Relaxed structures from a DFT study of Cu on Zr's site in free-standing monolayer 1T-ZrS2

They can include metastable forms and reference structures, such as a clean host or a free molecule. Learned potentials proposed many of the starting structures, and made any amorphous part.

A slab (CuS72Zr35, charge +1, net moment 2 μB), relaxed in r2SCAN+rVV10:
108
Lattice="22.0701 0 0 -11.035 19.1132 0 0 0 19" pbc="T T F"
S 5.461 1.026 7.921
S -0.04 4.258 7.885
S 3.663 4.254 7.88
S 7.351 4.258 7.926
S -1.873 7.449 7.935
S 1.83 7.447 7.899
S 5.524 7.444 7.912
S 10.74 16.114 7.901
S 1.643 0.994 8.021
S 9.185 1.047 7.963
S 12.896 1.043 8.026
S 14.711 4.244 7.999
S 18.358 4.244 7.964
S 11.037 4.262 7.973
S 16.535 7.445 7.998
S 9.199 7.487 7.989
S 12.87 7.454 8.002
S -3.702 10.631 8.008
S -0.023 10.647 7.952
S 3.678 10.663 7.96
S -1.854 13.815 8.006
S 1.835 13.851 8.008
S 9.709 14.294 7.969
S -7.445 16.906 8.015
S -3.699 16.97 7.981
S 0.008 16.984 8.027
S 16.588 1.02 8.062
S 20.336 0.98 8.122
S 14.721 10.632 8.068
S 11.039 10.703 8.092
S 7.356 10.759 8.088
S -5.534 13.774 8.053
S 3.72 16.976 8.112
S 12.955 13.726 8.151
S 5.599 13.814 8.164
S 7.407 16.933 8.263
Zr 1.806 3.163 9.289
Zr 5.484 3.169 9.332
Zr 3.64 6.339 9.342
Zr -0.016 6.37 9.329
Zr 5.478 9.482 9.347
Zr 1.817 9.552 9.35
Zr 7.307 0.007 9.391
Zr 11.01 0.015 9.437
Zr 9.174 3.182 9.37
Zr 12.862 3.19 9.427
Zr 16.556 3.183 9.448
Zr 20.227 3.184 9.358
Zr 7.352 6.359 9.388
Zr 11.022 6.372 9.427
Zr 14.718 6.356 9.439
Zr 18.392 6.363 9.402
Zr -1.844 9.549 9.399
Zr -0.039 12.744 9.428
Zr 3.582 12.767 9.42
Zr -5.509 15.934 9.423
Zr -7.447 19.097 9.369
Zr 14.714 0.019 9.515
Zr 18.425 0.021 9.544
Zr -5.503 9.539 9.471
Zr 12.898 9.523 9.459
Zr 9.197 9.568 9.468
Zr -3.677 12.739 9.469
Zr -1.848 15.942 9.455
Zr 1.821 15.959 9.52
Cu -0.021 0.288 9.601
Zr -7.305 12.714 9.58
Zr -9.162 15.871 9.586
Zr 5.497 15.962 9.62
Zr 11.159 12.721 9.651
Zr 7.13 12.635 9.761
Zr 9.172 16 9.922
S -9.402 18.111 10.696
S 3.638 2.129 10.766
S 7.311 2.137 10.8
S -1.813 5.318 10.817
S 1.82 5.306 10.773
S 5.483 5.297 10.78
S 9.164 5.306 10.832
S 0.011 8.481 10.803
S 3.659 8.479 10.793
S 7.314 8.485 10.835
S 1.822 11.652 10.849
S -5.581 18.078 10.827
S 10.997 2.145 10.85
S 14.702 2.158 10.899
S 18.411 2.188 10.897
S 0.011 2.27 10.88
S 12.855 5.314 10.867
S 16.562 5.319 10.87
S -3.646 8.469 10.868
S 11.017 8.491 10.891
S 14.713 8.474 10.904
S -1.817 11.66 10.877
S 9.193 11.725 10.922
S -3.697 14.883 10.889
S -0.034 14.856 10.898
S -1.886 18.078 10.858
S 1.806 18.079 10.923
S 9.381 18.23 10.925
S -5.443 11.638 10.957
S 5.382 11.588 10.993
S 12.938 11.625 11.013
S 3.62 14.83 10.957
S -7.327 14.879 10.968
S 5.514 18.098 11.006
S 7.32 14.808 11.101
S 11.108 14.826 11.12

A slab (CuS72Zr35, charge +1), relaxed in r2SCAN+rVV10:
108
Lattice="22.0701 0 0 -11.035 19.1132 0 0 0 19" pbc="T T F"
S 2.05 1.184 7.663
S 5.719 1.131 7.898
S 3.838 4.387 7.9
S -0.077 4.2 8.043
S -7.437 16.945 8.045
S 7.505 4.333 8.079
S 18.234 4.286 8.109
S 1.837 7.449 8.134
S 12.828 13.649 8.114
S -3.666 16.979 8.134
S 9.254 1.072 8.165
S 11.103 4.283 8.237
S -1.885 7.422 8.192
S 5.555 7.478 8.167
S 9.26 7.475 8.239
S -3.704 10.604 8.224
S -0.004 10.625 8.201
S 3.68 10.64 8.225
S -5.551 13.769 8.194
S -1.836 13.796 8.201
S 0.019 16.979 8.223
S 20.292 0.939 8.299
S 16.584 1.044 8.334
S 12.898 1.075 8.256
S 14.727 4.255 8.302
S 12.901 7.449 8.309
S 16.537 7.424 8.274
S 7.381 10.633 8.259
S 11.048 10.628 8.306
S 14.697 10.61 8.276
S 1.842 13.805 8.258
S 5.511 13.832 8.289
S 9.198 13.841 8.338
S 3.7 16.968 8.288
S 10.96 17.104 8.304
S 7.371 16.996 8.37
Zr 3.757 0.161 9.052
Zr 2.018 3.172 9.055
Zr 20.008 3.243 9.301
Zr 12.813 15.706 9.308
Zr 5.618 3.243 9.373
Zr 0.024 6.321 9.543
Zr -5.548 15.973 9.545
Zr 7.387 0.003 9.565
Zr 9.229 3.191 9.607
Zr 3.696 6.395 9.566
Zr 7.378 6.397 9.608
Zr 1.837 9.544 9.623
Zr -1.819 9.553 9.62
Zr 5.522 9.577 9.648
Zr -3.671 12.761 9.62
Zr -1.851 15.931 9.622
Cu 10.73 18.939 9.586
Zr 0.02 19.107 9.645
Zr 12.859 3.182 9.713
Zr -3.685 6.422 9.714
Zr 11.049 6.379 9.726
Zr 9.185 9.545 9.717
Zr -5.519 9.556 9.689
Zr -7.315 12.71 9.718
Zr 0.001 12.743 9.677
Zr 3.672 12.739 9.713
Zr 7.343 12.774 9.691
Zr 1.834 15.923 9.712
Zr 3.699 19.085 9.688
Zr 16.474 3.142 9.771
Zr 14.711 6.369 9.766
Zr 12.871 9.556 9.767
Zr 10.959 12.696 9.776
Zr 5.52 15.929 9.786
Zr 9.19 15.999 9.876
Zr 7.416 19.073 9.871
S 3.722 2.147 10.666
S 1.867 5.119 10.825
S -5.668 18.171 10.824
S 0.522 1.467 10.876
S -9.504 18.829 10.87
S 7.314 2.152 10.95
S -1.795 5.162 10.954
S 5.521 5.257 10.951
S 0.002 8.414 11.029
S -3.746 14.908 11.03
S -7.46 14.977 10.958
S -1.887 18.066 11.049
S 11.008 2.119 11.104
S 18.507 2.229 11.077
S 9.174 5.296 11.083
S 3.667 8.445 11.05
S -3.649 8.494 11.124
S 7.339 8.473 11.106
S 1.813 11.638 11.106
S -5.502 11.705 11.125
S -1.862 11.666 11.077
S 5.504 11.654 11.129
S -0.05 14.864 11.105
S 11.183 14.913 11.082
S 1.81 18.053 11.126
S 14.698 2.106 11.18
S 12.869 5.301 11.176
S 16.587 5.313 11.158
S 11.026 8.494 11.177
S 14.742 8.511 11.179
S 9.173 11.676 11.184
S 12.896 11.708 11.162
S 3.641 14.845 11.17
S 7.328 14.82 11.214
S 5.464 18.05 11.211
S 9.072 17.982 11.337

A slab (CuS72Zr35, charge +1), relaxed in HSE06:
108
Lattice="22.0655 0 0 -11.0328 19.1093 0 0 0 19" pbc="T T F"
S 1.95 1.073 7.516
S 5.64 1.089 7.738
S 3.76 4.308 7.702
S -0.157 4.236 7.821
S 1.868 7.458 7.829
S -7.396 16.842 7.785
S 9.252 1.067 7.929
S 7.398 4.265 7.891
S -1.906 7.435 7.884
S 5.539 7.447 7.922
S -3.711 10.605 7.903
S 0.014 10.633 7.876
S 3.714 10.652 7.945
S -5.54 13.75 7.893
S -1.821 13.799 7.889
S -3.642 16.971 7.851
S 11.074 4.249 8.003
S 18.3 4.237 8.005
S 9.22 7.449 7.994
S 12.878 7.425 8.037
S 16.501 7.42 7.978
S 14.68 10.598 7.978
S 7.383 10.655 8.029
S 12.82 13.749 8.004
S 1.887 13.827 7.977
S 0.056 16.993 7.962
S 12.939 1.059 8.058
S 14.746 4.216 8.096
S 11.028 10.647 8.063
S 5.563 13.88 8.106
S 3.772 16.989 8.126
S 9.204 13.953 8.246
S 10.921 16.956 8.236
S 16.719 0.97 8.336
S 7.446 17.104 8.451
S 20.647 0.93 8.781
Zr 3.676 0.006 8.924
Zr 1.938 3.164 8.866
Cu -10.553 18.9 9.122
Zr 5.546 3.164 9.239
Zr 0.05 6.418 9.196
Zr 3.687 6.377 9.317
Zr -1.828 9.581 9.285
Zr 1.85 9.579 9.31
Zr -3.669 12.748 9.313
Zr 0.01 12.754 9.334
Zr -5.502 15.923 9.253
Zr -1.828 15.919 9.325
Zr -3.684 19.085 9.289
Zr 9.2 3.173 9.366
Zr -1.969 3.473 9.41
Zr 7.354 6.367 9.365
Zr 18.315 6.491 9.399
Zr -5.543 9.599 9.391
Zr 5.533 9.561 9.393
Zr -7.355 12.739 9.401
Zr 3.69 12.732 9.44
Zr 1.845 15.926 9.449
Zr 12.9 15.869 9.398
Zr -0.003 19.099 9.412
Zr 12.855 3.185 9.486
Zr 11.02 6.372 9.45
Zr 14.685 6.37 9.498
Zr 9.196 9.551 9.464
Zr 12.86 9.557 9.467
Zr 7.386 12.752 9.512
Zr 3.675 19.102 9.534
Zr 16.502 3.155 9.609
Zr 11.02 12.744 9.551
Zr 5.513 15.89 9.657
Zr 9.182 15.974 10.002
Zr 7.316 18.977 10.128
S -0.213 1.637 10.344
S 3.544 2.09 10.477
S 1.813 5.155 10.55
S -9.098 18.116 10.591
S -5.604 18.088 10.598
S 7.288 2.106 10.729
S 5.474 5.246 10.723
S 0.005 8.459 10.702
S -1.836 11.669 10.746
S -3.69 14.872 10.73
S 9.157 5.283 10.824
S -1.779 5.408 10.813
S 3.642 8.449 10.76
S -3.643 8.537 10.808
S 7.327 8.456 10.839
S 1.808 11.642 10.794
S -5.478 11.692 10.807
S -0.037 14.84 10.803
S -7.278 14.878 10.793
S -1.882 18.034 10.771
S 10.986 2.113 10.857
S 12.852 5.311 10.911
S 16.579 5.38 10.911
S 11.029 8.479 10.895
S 14.737 8.519 10.877
S 5.484 11.627 10.875
S 9.194 11.638 10.946
S 12.931 11.669 10.898
S 3.606 14.809 10.946
S 1.788 18.03 10.901
S 14.667 2.133 10.986
S 18.478 2.297 11.008
S 11.212 14.821 11.039
S 7.263 14.734 11.121
S 5.335 17.975 11.203
S 9.006 17.881 11.484

A slab (CuS72Zr35, charge +1, net moment 2 μB), relaxed in HSE06:
108
Lattice="22.0655 0 0 -11.0328 19.1093 0 0 0 19" pbc="T T F"
S -0.029 4.269 7.888
S 3.687 4.26 7.896
S 1.844 7.447 7.921
S 5.533 7.437 7.938
S 10.768 16.102 7.905
S 5.471 1.022 7.956
S 9.196 1.045 7.995
S 14.716 4.241 8.028
S 7.363 4.254 7.955
S 11.045 4.258 8.002
S 18.35 4.253 7.979
S 12.878 7.445 8.026
S 16.541 7.441 8.023
S -1.867 7.451 7.956
S 9.206 7.479 8.014
S -3.691 10.629 8.03
S -0.014 10.648 7.977
S 3.685 10.657 7.986
S -1.841 13.814 8.036
S 1.84 13.848 8.036
S 9.743 14.295 7.964
S -7.422 16.908 8.042
S -3.683 16.966 8.012
S 1.656 0.994 8.055
S 12.903 1.042 8.055
S 16.6 1.018 8.094
S 14.731 10.624 8.084
S 7.355 10.749 8.112
S 11.047 10.691 8.106
S -5.515 13.773 8.075
S 0.019 16.98 8.06
S 3.727 16.97 8.135
S 20.348 0.987 8.157
S 12.972 13.719 8.16
S 5.602 13.799 8.188
S 7.416 16.934 8.279
Zr -1.848 3.206 9.344
Zr 1.829 3.18 9.275
Zr -0.006 6.374 9.336
Zr 7.317 0.006 9.412
Zr 5.499 3.163 9.355
Zr 9.184 3.179 9.394
Zr 3.652 6.341 9.365
Zr -3.671 6.369 9.426
Zr 7.361 6.355 9.411
Zr 11.03 6.369 9.446
Zr -1.833 9.548 9.414
Zr 1.824 9.55 9.364
Zr 5.483 9.473 9.368
Zr 3.584 12.762 9.439
Zr -5.494 15.931 9.446
Zr -7.441 19.089 9.409
Zr 11.02 0.012 9.463
Zr 14.726 0.016 9.529
Zr 12.869 3.187 9.451
Zr 16.559 3.178 9.469
Zr 14.724 6.353 9.461
Zr -5.493 9.536 9.484
Zr 12.905 9.517 9.47
Zr 9.204 9.565 9.479
Zr -3.664 12.737 9.485
Zr -0.03 12.742 9.452
Zr -1.835 15.939 9.483
Zr 1.834 15.956 9.545
Zr 18.439 0.018 9.58
Cu -0.004 0.223 9.597
Zr -7.288 12.707 9.585
Zr 11.176 12.716 9.647
Zr -9.137 15.857 9.598
Zr 5.511 15.954 9.627
Zr 7.121 12.617 9.783
Zr 9.186 15.988 9.908
S -9.371 18.081 10.723
S 3.641 2.14 10.773
S 7.321 2.135 10.817
S -1.799 5.314 10.817
S 1.825 5.298 10.773
S 5.491 5.295 10.793
S 9.175 5.304 10.847
S 0.02 8.477 10.809
S 3.664 8.475 10.806
S 7.324 8.483 10.846
S -5.563 18.07 10.846
S 11.006 2.144 10.868
S 14.71 2.154 10.913
S 18.424 2.196 10.902
S 0.018 2.282 10.859
S 12.862 5.313 10.881
S 16.568 5.318 10.883
S -3.636 8.471 10.879
S 11.025 8.491 10.897
S 14.72 8.474 10.912
S 1.83 11.647 10.862
S -1.808 11.656 10.89
S 9.204 11.726 10.915
S -3.684 14.876 10.905
S -0.02 14.851 10.917
S -1.873 18.073 10.876
S 1.821 18.074 10.939
S 9.385 18.201 10.936
S -5.433 11.634 10.963
S 5.379 11.576 11.011
S 12.947 11.622 11.011
S 3.635 14.825 10.967
S -7.309 14.865 10.975
S 5.524 18.086 11.016
S 7.338 14.797 11.093
S 11.119 14.814 11.112

A slab (CuS72Zr35, net moment 1 μB), relaxed in HSE06:
108
Lattice="22.0655 0 0 -11.0328 19.1093 0 0 0 19" pbc="T T F"
S 20.042 1.149 7.605
S 16.45 1.099 7.838
S 7.351 16.892 7.818
S 0.115 4.295 7.897
S 18.354 4.299 7.854
S 5.522 13.755 7.936
S 3.637 16.97 7.906
S 12.814 1.07 7.97
S 3.75 4.24 8.024
S 11.008 4.248 8.03
S 14.689 4.266 7.968
S 5.549 7.426 8.01
S 12.866 7.437 8.045
S 16.545 7.44 8.017
S -1.865 7.462 7.953
S 1.882 7.451 7.963
S -3.706 10.64 8.036
S -0.018 10.63 7.975
S 3.695 10.609 7.97
S 7.374 10.587 8.006
S 9.228 13.71 7.983
S -1.882 13.817 8.041
S 1.815 13.796 7.961
S 11.196 16.742 8.024
S -0.055 16.987 8.006
S 9.131 1.055 8.067
S 7.335 4.226 8.089
S 9.196 7.421 8.052
S 11.05 10.609 8.07
S 14.707 10.621 8.085
S -5.548 13.853 8.133
S -3.757 16.986 8.128
S 12.899 13.854 8.197
S 5.345 0.98 8.29
S -7.428 17.124 8.377
Cu 10.367 18.726 8.592
S 1.268 0.989 8.864
Zr 20.192 3.185 9.1
Zr 7.375 19.094 9.121
Zr 16.541 3.154 9.337
Zr -0.025 6.417 9.324
Zr 5.517 15.917 9.31
Zr 9.218 15.919 9.328
Zr 3.688 19.094 9.331
Zr 12.867 3.172 9.414
Zr 14.717 6.357 9.444
Zr 18.383 6.373 9.424
Zr 3.741 6.462 9.437
Zr -1.846 9.576 9.423
Zr 1.834 9.582 9.385
Zr 5.544 9.596 9.439
Zr 3.675 12.749 9.383
Zr -0.01 12.759 9.418
Zr 7.373 12.757 9.421
Zr 1.83 15.928 9.384
Zr -0.006 19.102 9.447
Zr 7.327 0.006 9.531
Zr 9.195 3.182 9.489
Zr 1.93 3.425 9.469
Zr 7.373 6.363 9.5
Zr 11.042 6.367 9.478
Zr 12.872 9.546 9.51
Zr 9.201 9.556 9.481
Zr 16.537 9.56 9.488
Zr -3.693 12.739 9.507
Zr 11.045 12.74 9.513
Zr -1.856 15.935 9.494
Zr 5.527 3.152 9.573
Zr 14.68 12.746 9.55
Zr -5.535 15.911 9.633
Zr -9.201 15.972 9.859
Zr -7.394 19.012 10.068
S 0.194 1.832 10.471
S 9.204 18.115 10.532
S 18.493 2.095 10.635
S -1.803 5.191 10.715
S 5.563 18.069 10.685
S 14.755 2.1 10.797
S 16.579 5.251 10.825
S 0.005 8.486 10.816
S 1.844 11.683 10.83
S 5.495 11.691 10.849
S 3.692 14.879 10.79
S 7.324 14.883 10.787
S 1.865 18.044 10.819
S 11.061 2.115 10.885
S 9.203 5.305 10.924
S 12.89 5.279 10.879
S 1.793 5.403 10.886
S 5.5 5.366 10.923
S -3.644 8.455 10.869
S 3.66 8.52 10.863
S 7.34 8.508 10.901
S 11.026 8.473 10.924
S 14.724 8.455 10.914
S -5.487 11.636 10.947
S -1.814 11.666 10.883
S 9.154 11.67 10.905
S 0.026 14.86 10.864
S -1.816 18.047 10.923
S 7.382 2.134 10.973
S 3.641 2.286 11.044
S 12.852 11.643 10.967
S -3.639 14.842 10.976
S 10.874 14.83 10.978
S -7.294 14.764 11.084
S -5.395 18.004 11.163
S -9.042 17.846 11.395

A slab (CuS72Zr35, charge -1), relaxed in r2SCAN+rVV10:
108
Lattice="22.0701 0 0 -11.035 19.1132 0 0 0 19" pbc="T T F"
S 1.994 1.156 7.626
S 5.626 1.074 7.834
S 3.743 4.339 7.837
S -0.102 4.253 7.934
S 7.424 4.288 7.92
S -7.402 16.899 7.929
S 9.241 1.048 7.998
S 11.085 4.254 8.019
S -1.859 7.431 8.045
S 1.825 7.459 8.006
S 5.528 7.481 8.001
S 9.225 7.475 8.02
S -5.53 13.789 8.043
S -3.664 16.966 8.003
S 12.916 1.041 8.097
S 14.752 4.222 8.089
S 18.396 4.188 8.087
S 12.899 7.448 8.051
S 16.568 7.424 8.065
S -3.681 10.618 8.064
S -0.008 10.628 8.074
S 14.712 10.638 8.065
S 3.674 10.654 8.092
S 7.358 10.667 8.099
S 11.032 10.665 8.089
S -1.835 13.794 8.073
S 1.848 13.81 8.14
S 12.822 13.839 8.083
S 0.028 16.97 8.091
S 16.646 0.981 8.241
S 5.51 13.851 8.2
S 9.172 13.926 8.241
S 3.714 16.961 8.2
S 20.312 0.861 8.297
S 10.898 17.166 8.302
S 7.366 16.996 8.367
Zr 3.623 0.065 9.09
Zr 1.868 3.109 9.094
Zr 5.525 3.191 9.272
Zr 7.335 0.001 9.411
Zr 9.203 3.185 9.403
Zr 0.013 6.325 9.444
Zr 3.668 6.354 9.415
Zr 7.359 6.379 9.404
Zr -5.552 15.965 9.44
Cu 0.001 0.005 9.499
Zr 11.034 0.001 9.5
Zr -1.784 3.088 9.505
Zr 12.888 3.184 9.508
Zr -3.655 6.33 9.502
Zr 11.043 6.376 9.462
Zr 14.731 6.365 9.499
Zr -1.843 9.538 9.506
Zr 1.832 9.543 9.494
Zr -5.518 9.556 9.501
Zr 5.517 9.557 9.502
Zr 9.201 9.571 9.509
Zr 12.877 9.576 9.497
Zr -0.009 12.738 9.54
Zr -7.379 12.783 9.501
Zr -3.697 12.75 9.503
Zr -1.856 15.93 9.493
Zr 12.817 16.021 9.497
Zr 14.734 0 9.588
Zr 16.584 3.151 9.559
Zr 3.675 12.735 9.599
Zr 7.366 12.761 9.589
Zr 11.02 12.788 9.56
Zr 1.829 15.93 9.598
Zr 5.506 15.923 9.729
Zr 9.164 16.006 9.908
Zr 7.409 19.05 9.908
S 3.668 2.116 10.635
S 0.137 1.951 10.708
S -9.28 18.256 10.699
S 7.32 2.153 10.801
S 1.862 5.188 10.762
S 5.524 5.263 10.802
S -5.614 18.134 10.759
S 11.006 2.144 10.91
S -1.79 5.277 10.918
S 9.185 5.304 10.863
S 12.869 5.321 10.928
S 0.002 8.449 10.915
S 3.676 8.447 10.905
S -3.68 8.478 10.938
S 7.36 8.461 10.911
S 11.041 8.486 10.928
S 14.715 8.496 10.938
S -5.535 11.691 10.937
S -7.362 14.928 10.915
S -3.719 14.893 10.912
S -1.883 18.075 10.903
S 14.698 2.148 10.997
S 16.563 5.324 10.959
S 1.808 11.641 10.983
S 5.506 11.634 11.003
S -1.866 11.667 10.951
S 9.209 11.656 10.998
S 12.893 11.684 10.958
S -0.052 14.861 10.982
S 1.792 18.067 11.002
S 18.436 2.214 11.071
S 3.609 14.827 11.082
S 11.137 14.86 11.069
S 7.291 14.777 11.167
S 5.406 18.041 11.166
S 9.038 17.96 11.374

A slab (CuS72Zr35, charge -1), relaxed in r2SCAN+rVV10:
108
Lattice="22.0701 0 0 -11.035 19.1132 0 0 0 19" pbc="T T F"
S 2.118 1.064 7.655
S -0.147 4.323 7.939
S 3.772 4.321 7.875
S 5.604 1.047 8.004
S 1.849 7.472 8.048
S 9.241 1.059 8.114
S 18.301 4.248 8.122
S 7.382 4.254 8.071
S 5.524 7.447 8.103
S 9.203 7.437 8.146
S 16.524 7.428 8.149
S -1.898 7.461 8.092
S -3.694 10.625 8.128
S 0.007 10.638 8.114
S 3.695 10.646 8.144
S 14.703 10.601 8.15
S -5.514 13.783 8.13
S -1.824 13.799 8.133
S -7.375 16.878 8.062
S -3.658 16.957 8.101
S 12.918 1.062 8.179
S 11.051 4.247 8.15
S 14.718 4.241 8.2
S 12.872 7.426 8.173
S 7.359 10.632 8.182
S 11.027 10.613 8.178
S 1.868 13.815 8.171
S 5.544 13.84 8.223
S 9.179 13.816 8.245
S 12.864 13.775 8.173
S 10.995 16.904 8.228
S 0.035 16.984 8.151
S 3.732 16.988 8.22
S 16.675 1.028 8.313
S 7.391 17.096 8.345
S 20.503 1.081 8.454
Zr 1.87 3.081 8.952
Zr -7.449 19.102 9.317
Zr 5.498 3.146 9.424
Zr 0.031 6.369 9.442
Zr 9.183 3.17 9.549
Zr 20.11 3.364 9.542
Zr 3.652 6.341 9.505
Zr 7.332 6.359 9.539
Zr -1.828 9.571 9.54
Zr -3.716 19.092 9.516
Zr 14.737 0 9.621
Zr 12.861 3.185 9.616
Zr 11.012 6.374 9.599
Zr 14.692 6.377 9.632
Zr -3.723 6.458 9.58
Zr -5.545 9.605 9.584
Zr 1.844 9.561 9.55
Zr 5.526 9.554 9.582
Zr 9.19 9.564 9.61
Zr 12.862 9.569 9.608
Zr 3.697 12.74 9.628
Zr -7.384 12.79 9.587
Zr -3.685 12.752 9.575
Zr 0.007 12.757 9.582
Zr 11.043 12.772 9.623
Zr -5.535 15.935 9.566
Zr -1.839 15.931 9.567
Zr 1.862 15.936 9.625
Zr -9.227 16.017 9.641
Zr -0.008 19.105 9.584
Zr 16.524 3.174 9.677
Zr 7.39 12.768 9.676
Zr 5.564 15.913 9.71
Zr 9.264 16 9.745
Zr 7.406 19.073 9.968
S -0.242 1.531 10.051
Cu 11.069 18.236 10.122
S 3.483 2.162 10.706
S 1.805 5.124 10.746
S 7.29 2.131 10.94
S 5.473 5.25 10.922
S 0.006 8.465 10.95
S -5.539 18.088 10.909
S 11.005 2.123 11.027
S 9.163 5.29 11.003
S -1.792 5.367 10.995
S 3.654 8.436 10.973
S -3.662 8.513 11.019
S 7.337 8.455 11.021
S 11.028 8.479 11.049
S 14.718 8.507 11.047
S -5.497 11.674 11.029
S -1.832 11.672 11.005
S 1.831 11.658 11.024
S -7.298 14.841 11.037
S -3.668 14.87 11.006
S -0.005 14.863 11.03
S -1.846 18.055 10.997
S 14.691 2.127 11.088
S 18.425 2.258 11.137
S 12.855 5.308 11.057
S 16.561 5.354 11.059
S 5.496 11.636 11.062
S 9.208 11.646 11.081
S 12.894 11.667 11.053
S 7.329 14.816 11.148
S 11.09 14.817 11.128
S 3.664 14.855 11.089
S -8.953 18.032 11.066
S 1.839 18.059 11.051
S 5.469 18.045 11.193
S 9.126 17.931 11.345

A slab (CuS72Zr35, charge -1, net moment 2 μB), relaxed in r2SCAN+rVV10:
108
Lattice="22.0701 0 0 -11.035 19.1132 0 0 0 19" pbc="T T F"
S 5.5 1.046 8.033
S 9.194 1.047 8.048
S 3.655 4.242 8.033
S 7.355 4.247 8.021
S 11.036 4.242 8.027
S 14.716 4.244 8.029
S 18.41 4.24 8.04
S 5.503 7.44 8.048
S 9.191 7.438 8.027
S 12.878 7.436 8.026
S 16.566 7.436 8.045
S 11.033 10.623 8.029
S 14.722 10.63 8.045
S 12.876 13.825 8.041
S 1.756 1.015 8.073
S 12.881 1.046 8.056
S 16.568 1.044 8.052
S 20.305 1.016 8.082
S -0.003 4.257 8.051
S -1.828 7.436 8.071
S 1.828 7.438 8.073
S -3.668 10.625 8.072
S 0.002 10.623 8.089
S 3.669 10.629 8.083
S 7.345 10.634 8.057
S -5.51 13.813 8.071
S -1.834 13.804 8.089
S 1.841 13.805 8.099
S 5.511 13.817 8.092
S 9.188 13.828 8.052
S -7.35 16.983 8.051
S -3.68 16.978 8.072
S 0.004 16.977 8.082
S 3.686 16.978 8.091
S 7.349 16.985 8.072
S 11.032 17.079 8.083
Zr 5.491 3.171 9.444
Cu -0.002 0 9.488
Zr 7.326 0.001 9.489
Zr 11.036 0.001 9.5
Zr 14.745 0 9.507
Zr 18.475 0.002 9.501
Zr -1.8 3.119 9.488
Zr 1.797 3.115 9.482
Zr 9.187 3.181 9.463
Zr 12.881 3.18 9.469
Zr 16.576 3.172 9.459
Zr -3.664 6.346 9.49
Zr 0 6.343 9.524
Zr 3.663 6.345 9.489
Zr 7.347 6.367 9.463
Zr 11.034 6.371 9.46
Zr 14.721 6.367 9.465
Zr -1.839 9.548 9.522
Zr 1.84 9.548 9.528
Zr -5.517 9.556 9.491
Zr 5.518 9.558 9.501
Zr 9.194 9.566 9.469
Zr 12.874 9.567 9.465
Zr -3.686 12.747 9.522
Zr 0.001 12.743 9.537
Zr 3.688 12.747 9.539
Zr -7.371 12.766 9.491
Zr 7.373 12.771 9.508
Zr 11.034 12.771 9.46
Zr -5.541 15.942 9.524
Zr -1.846 15.934 9.527
Zr 1.848 15.934 9.538
Zr -9.233 15.993 9.488
Zr 9.24 16.002 9.502
Zr -7.438 19.111 9.482
Zr 5.543 15.943 9.551
S 0.001 2.033 10.894
S 3.682 2.127 10.915
S 7.347 2.135 10.906
S 11.032 2.138 10.918
S 14.719 2.139 10.92
S 18.389 2.132 10.929
S -1.843 5.287 10.939
S 1.843 5.284 10.936
S 5.522 5.296 10.906
S 9.195 5.31 10.901
S 12.872 5.312 10.904
S 16.547 5.302 10.912
S -3.689 8.483 10.938
S 3.687 8.479 10.942
S 7.367 8.486 10.918
S 11.036 8.493 10.904
S 14.704 8.49 10.913
S -5.534 11.678 10.938
S 9.211 11.679 10.92
S 12.865 11.68 10.913
S -7.379 14.876 10.94
S 11.041 14.86 10.93
S -9.275 18.099 10.892
S -5.539 18.068 10.936
S -1.849 18.068 10.942
S 9.279 18.101 10.909
S -0.002 8.488 10.961
S -1.847 11.677 10.964
S 1.841 11.675 10.972
S 5.533 11.674 10.953
S -3.685 14.869 10.961
S -0.004 14.871 10.972
S 3.681 14.869 10.979
S 7.383 14.875 10.958
S 1.841 18.069 10.952
S 5.538 18.071 10.958
